Relaxed structures: amorphous SiO2/HfO2 with an oxide layer of 50% Ho and 50% In

Each slab has the added oxide between SiO2 below and HfO2 above. Learned potentials melted, quenched and relaxed it. DFT then relaxed only its middle, for up to 12 steps.

A slab (Hf24Ho4In4O108Si24), relaxed in r2SCAN:
164
Lattice="10.5 0 0 0 10.5 0 0 0 29" pbc="T T F"
O 0.847 8.879 5.072
O 0.932 1.259 5.288
O 0.265 6.257 5.399
O 2.784 7.264 5.415
Si 1.23 7.497 5.843
Si 0.783 10.255 5.924
O 1.045 3.868 5.993
O 5.348 8.243 6.025
O 8.918 4.305 6.062
O 4.71 5.647 6.152
Si 10.377 4.962 6.306
Si 4.135 7.156 6.272
Si 1.398 2.364 6.417
O 9.794 10.191 6.52
O 8.168 1.87 6.643
O 2.973 2.084 6.719
O 4.761 0.127 6.809
O 6.418 3.913 6.84
O 2.071 10.156 6.942
Si 7.937 3.423 7.016
O 7.31 9.97 7.025
Si 5.804 9.42 7.093
Si 8.584 0.428 7.267
Si 3.33 0.616 7.348
Si 5.347 4.935 7.468
O 1.03 7.616 7.472
O 0.608 2.029 7.798
O 3.703 7.353 7.83
O 10.328 5.417 7.869
O 4.253 4.157 8.377
O 5.888 6.121 8.49
O 8.192 3.64 8.59
Si 0.256 6.779 8.637
O 5.713 8.797 8.597
O 9.165 0.664 8.789
Si 4.938 7.411 8.887
O 3.46 0.611 8.956
O 9.662 7.948 9.102
Si 0.104 1.293 9.232
O 1.173 6.38 9.872
O 0.497 10.314 9.937
Si 4.613 3.906 9.973
O 5.819 0.429 10.132
Si 7.737 3.488 10.12
Si 9.839 9.133 10.216
Si 4.265 0.879 10.318
O 6.224 4.011 10.252
O 0.16 2.435 10.383
O 4.169 2.473 10.522
O 4.578 7.409 10.455
O 7.813 1.953 10.639
O 8.288 9.716 10.583
Si 7.238 0.481 10.901
O 3.837 4.972 10.879
O 8.858 4.251 11.026
O 3.614 0.164 11.595
Si 10.147 3.399 11.623
O 10.104 8.343 11.62
Si 4.364 6.308 11.665
In 1.089 6.663 11.829
O 0.704 4.467 12.293
O 7.054 0.133 12.456
O 5.672 6.009 12.511
O 3.087 6.773 12.593
O 1.961 1.879 12.836
Ho 8.081 8.679 12.762
O 9.566 2.491 12.855
Si 2.971 0.639 13.036
O 2.11 9.87 13.595
O 0.715 7.206 13.801
O 7.017 2.557 13.919
In 1.98 3.533 13.947
O 4.142 1.063 14.064
Si 8.599 2.883 14.115
O 7.738 6.931 14.225
O 6.316 8.993 14.24
In 6.089 0.65 14.256
O 8.59 4.475 14.341
Ho 5.937 4.65 14.27
O 9.278 9.507 14.261
O 3.728 4.483 14.407
Hf 0.737 9.089 14.697
In 9.708 6.081 14.84
Ho 2.979 6.49 14.86
Si 6.469 7.604 15.034
O 5.161 6.691 15.167
O 9.245 2.105 15.396
O 1.107 5.098 15.403
O 1.408 2.638 15.93
O 0.252 0.176 16.11
O 9.963 7.697 16.109
O 2.012 8.206 16.093
O 6.782 0.423 16.226
Si 0.075 1.76 16.265
O 6.399 4.157 16.343
Ho 8.639 9.53 16.372
O 7.02 7.885 16.561
Hf 1.258 4.281 17.324
O 2.546 5.867 17.504
Hf 0.954 7.554 17.645
O 10.273 2.478 17.755
O 10.415 5.703 17.929
Hf 6 0.584 18.02
O 4.754 2.245 17.956
O 4.82 9.324 18.037
O 10.205 9.124 18.073
Hf 6.146 3.873 18.162
O 5.277 5.892 18.192
Hf 6.16 7.746 18.394
O 7.431 9.667 18.551
O 7.295 1.999 18.694
O 2.419 3.828 18.965
O 7.889 4.378 19.04
O 2.399 7.777 19.175
O 2.459 0.572 19.313
Hf 3.631 5.827 19.322
O 7.809 7.306 19.398
Hf 9.088 2.433 19.466
Hf 3.527 2.231 19.565
Hf 9.183 5.772 19.591
Hf 9.058 9.166 19.623
Hf 3.501 9.416 19.592
O 4.961 0.56 20.047
O 9.744 0.591 20.024
O 4.799 4.078 19.986
O 4.839 7.584 20.044
O 10.2 4.034 20.107
O 10.253 7.505 20.095
O 3.686 2.315 21.684
O 8.933 2.314 21.681
O 3.681 5.807 21.686
O 8.931 5.807 21.688
O 3.685 9.306 21.688
O 8.933 9.304 21.686
O 0.959 2.31 21.881
O 6.21 2.309 21.876
O 0.956 5.809 21.89
O 6.208 5.808 21.883
O 0.959 9.306 21.884
O 6.209 9.307 21.881
Hf 5.097 0.559 22.17
Hf 10.347 0.558 22.168
Hf 5.093 4.058 22.169
Hf 10.344 4.058 22.173
Hf 5.094 7.556 22.17
Hf 10.344 7.558 22.176
Hf 2.431 2.309 23.268
Hf 7.681 2.309 23.265
Hf 2.43 5.807 23.273
Hf 7.679 5.807 23.271
Hf 2.43 9.307 23.271
Hf 7.679 9.306 23.269
O 3.724 0.56 23.64
O 8.973 0.561 23.635
O 3.722 4.058 23.643
O 8.973 4.057 23.645
O 3.721 7.557 23.641
O 8.971 7.558 23.646
O 1.284 0.559 23.694
O 6.534 0.56 23.694
O 1.281 4.056 23.7
O 6.531 4.057 23.694
O 1.281 7.56 23.704
O 6.531 7.559 23.697
